Relaxed point defects in LiAlTe2 (I-42d)

Each is one defect in a periodic cell, named by the atoms that it adds and removes. Nearby atoms may have rearranged, and its site needn't be the most stable one. Unless it was free, the lattice is the bulk crystal's, which may come from another functional.

One Al vacancy (Al15Li16Te32, net moment 1 μB), relaxed in r2SCAN:
63
Lattice="-12.7819 0 0 -12.7819 -12.7819 0 6.391 6.391 11.8154" pbc="T T T"
Li -12.761 -12.76 0.007
Li -6.37 -6.369 0.046
Al -15.864 -9.603 0.097
Al -9.656 -3.134 0.097
Te -17.423 -11.213 1.448
Te -23.792 -11.091 1.356
Te -1.728 -1.646 1.357
Te -8.098 -1.524 1.448
Te -8.108 -7.955 1.481
Te -17.413 -4.782 1.482
Te -14.411 -7.968 1.554
Te -11.11 -4.768 1.553
Li -19.144 -9.587 2.925
Li -6.376 -3.15 2.925
Al -9.641 0.048 2.887
Al -3.098 -0.003 2.887
Li -12.719 -9.631 2.964
Al -15.938 -6.366 2.974
Al -9.583 -6.37 2.974
Li -12.801 -3.106 2.965
Te -11.431 -1.158 4.288
Te -1.308 1.204 4.288
Te -17.539 -7.86 4.422
Te -7.982 -4.877 4.422
Te -4.747 -1.435 4.4
Te -7.991 1.48 4.399
Te -11.174 -7.845 4.484
Te -14.347 -4.892 4.485
Li -9.729 -3.014 5.711
Li -3.01 3.059 5.711
Li -22.224 -9.502 5.814
Li -3.296 -3.234 5.815
Al -6.37 -6.369 5.874
Al -6.369 0.022 5.865
Al -12.76 -6.369 5.984
Te -7.866 -1.601 7.295
Te -4.873 1.646 7.295
Te -14.24 -8.064 7.365
Te -20.619 -7.944 7.39
Te -4.902 -4.793 7.39
Te -11.28 -4.673 7.365
Te -13.711 -1.008 7.551
Te 0.972 1.053 7.551
Li -15.927 -6.406 8.843
Li -9.594 -6.331 8.844
Al -6.395 -3.163 8.821
Li -9.572 -0.062 8.844
Li -3.167 0.107 8.844
Al -6.345 3.208 8.821
Al -12.609 -3 8.936
Al -0.13 3.045 8.936
Te -14.334 -4.518 10.203
Te -4.769 -1.647 10.233
Te -7.97 1.692 10.233
Te 1.595 4.563 10.204
Te -7.944 -4.648 10.335
Te -4.795 4.693 10.335
Te -11.025 -1.671 10.508
Te -1.714 1.716 10.507
Li -12.761 -6.368 11.671
Al -3.161 -3.101 11.73
Al -9.578 3.147 11.73
Li -6.369 0.022 11.79
